Relaxed crystal structures

Ca7Rh20B14 (Fmmm), relaxed in r2SCAN:
{"group": "Fmmm", "cell": {"a": 5.535, "b": 9.668, "c": 40.33}, "sites": [["Ca", "4a", 0, 0, 0], ["Ca", "8i", 0, 0, 0.073], ["Ca", "8i", 0, 0, 0.1465], ["Ca", "8i", 0, 0, 0.222], ["Rh", "8f", 0.25, 0.25, 0.25], ["Rh", "8i", 0, 0, 0.3193], ["Rh", "8i", 0, 0, 0.3919], ["Rh", "8i", 0, 0, 0.464], ["Rh", "16j", 0.25, 0.25, 0.0361], ["Rh", "16j", 0.25, 0.25, 0.1083], ["Rh", "16j", 0.25, 0.25, 0.1803], ["B", "8h", 0, 0.3337, 0], ["B", "16m", 0, 0.1609, 0.2834], ["B", "16m", 0, 0.1666, 0.3556], ["B", "16m", 0, 0.166, 0.4278]]}

Ni2RhB (Pnma), relaxed in r2SCAN:
{"group": "Pnma", "cell": {"a": 5.464, "b": 6.713, "c": 4.379}, "sites": [["Rh", "4c", 0.0289, 0.25, 0.8742], ["Ni", "8d", 0.1789, 0.0633, 0.3591], ["B", "4c", 0.883, 0.25, 0.4163]]}
